Relaxed structures: Ni2In3 with Bi on 6 of 12 In sites

The cell and atoms relaxed within their starting symmetry. The learned potential PET-MAD chose the sites of any additives.

The crystal (Bi6In6Ni8), relaxed in r2SCAN:
20
Lattice="7.0459 -0.2145 -0.0908 2.5219 6.5055 -0.8467 2.7175 0.9005 8.5952" pbc="T T T"
In 9.143 5.863 -0.356
Ni 4.964 1.487 0.129
In 2.731 3.13 0.788
In 2.776 0.194 0.993
In 5.887 3.762 1.116
Ni 7.545 1.643 1.404
Ni 3.64 5.392 1.722
In 5.129 1.118 2.736
Ni 5.999 5.826 2.74
Bi 8.447 4.844 3.132
Ni 6.743 2.952 3.516
Bi 8.478 0.967 3.887
Bi 4.427 4.088 4.039
Bi 6.431 6.666 5.355
Bi 6.624 2.987 6.324
In 9.255 5.901 6.411
Ni 4.649 5.104 6.55
Ni 8.56 1.006 6.624
Bi 10.083 2.98 7.375
Ni 7.026 5.338 7.706
